Relaxed structures from a DFT study of gaseous Rh(hfac)(cod); name: (1,5-cyclooctadiene)(hexafluoroacetylacetonato)rhodium

They can include metastable forms and fragments. An ion may have rearranged or come apart. Learned potentials proposed many of the starting structures.

The neutral form of Rh(hfac)(cod) (13 C, 6 F, 13 H, 2 O and 1 Rh atoms, singlet), relaxed in ωB97X-D3(BJ):
35
pbc="F F F"
Rh 0.069 -0.109 -0.015
F -4.572 0.846 0.251
C -3.862 1.696 -0.508
F -4.36 2.929 -0.318
F -4.058 1.369 -1.795
C -2.359 1.592 -0.155
O -1.893 0.444 -0.366
C -1.709 2.73 0.341
C -0.352 2.742 0.692
C 0.26 4.063 1.215
F 0.845 3.865 2.405
F 1.196 4.503 0.358
F -0.651 5.038 1.362
O 0.488 1.809 0.639
H -2.283 3.645 0.459
C 2.301 -1.222 -1.634
C 1.207 -2.29 -1.797
C -0.126 -1.826 -1.225
C -0.557 -2.105 0.081
C 0.242 -2.845 1.135
C 1.696 -2.354 1.227
C 1.814 -0.873 0.893
C 2.112 -0.381 -0.387
H 3.307 -1.681 -1.64
H 2.269 -0.538 -2.497
H 1.504 -3.235 -1.317
H 1.079 -2.524 -2.865
H -0.904 -1.578 -1.957
H -1.638 -2.065 0.262
H -0.258 -2.676 2.102
H 0.202 -3.935 0.954
H 2.078 -2.526 2.245
H 2.35 -2.935 0.56
H 2.021 -0.205 1.737
H 2.54 0.628 -0.44

The cation of Rh(hfac)(cod) (13 C, 6 F, 13 H, 2 O and 1 Rh atoms, charge +1, doublet), relaxed in ωB97X-D3(BJ):
35
pbc="F F F"
Rh 0.038 -0.045 0.042
F -2.555 1.428 -4.353
C -1.894 0.429 -3.767
F -0.822 0.128 -4.507
F -2.694 -0.643 -3.712
C -1.439 0.797 -2.335
O -0.766 -0.133 -1.795
C -1.793 2.034 -1.793
C -1.416 2.43 -0.507
C -1.871 3.806 0.035
F -2.576 4.489 -0.868
F -0.796 4.525 0.376
F -2.628 3.619 1.122
O -0.715 1.792 0.337
H -2.389 2.717 -2.394
C -0.183 -2.695 1.41
C 0.403 -1.827 2.538
C 0.417 -0.344 2.202
C 1.484 0.346 1.65
C 2.796 -0.247 1.182
C 2.658 -1.618 0.495
C 1.418 -1.722 -0.379
C 0.194 -2.236 0.017
H 0.119 -3.75 1.532
H -1.282 -2.693 1.476
H -0.205 -1.966 3.443
H 1.418 -2.149 2.803
H -0.377 0.27 2.646
H 1.456 1.44 1.731
H 3.256 0.47 0.485
H 3.486 -0.309 2.041
H 2.655 -2.434 1.229
H 3.539 -1.785 -0.14
H 1.567 -1.61 -1.461
H -0.504 -2.513 -0.782

The anion of Rh(hfac)(cod) (13 C, 6 F, 13 H, 2 O and 1 Rh atoms, charge -1, doublet), relaxed in ωB97X-D3(BJ):
35
pbc="F F F"
Rh -0.051 0.002 -0.111
F 2.655 2.279 3.915
C 1.906 2.492 2.803
F 2.647 3.318 2.007
F 0.846 3.251 3.204
C 1.485 1.23 2.103
O 0.721 1.473 1.055
C 1.916 -0.01 2.581
C 1.603 -1.245 2.006
C 2.118 -2.514 2.628
F 2.888 -2.312 3.728
F 1.117 -3.353 3.022
F 2.879 -3.253 1.771
O 0.869 -1.476 0.935
H 2.544 -0.014 3.47
C -2.675 -0.807 -1.402
C -2.869 0.614 -0.838
C -1.552 1.341 -0.632
C -0.512 1.424 -1.579
C -0.603 0.823 -2.978
C -0.013 -0.6 -3.023
C -0.162 -1.332 -1.701
C -1.351 -1.413 -0.948
H -2.723 -0.798 -2.503
H -3.506 -1.452 -1.072
H -3.554 1.204 -1.48
H -3.357 0.541 0.148
H -1.558 2.101 0.158
H 0.208 2.24 -1.448
H -1.652 0.82 -3.315
H -0.063 1.469 -3.691
H -0.454 -1.184 -3.855
H 1.067 -0.53 -3.234
H 0.599 -2.096 -1.502
H -1.416 -2.231 -0.221
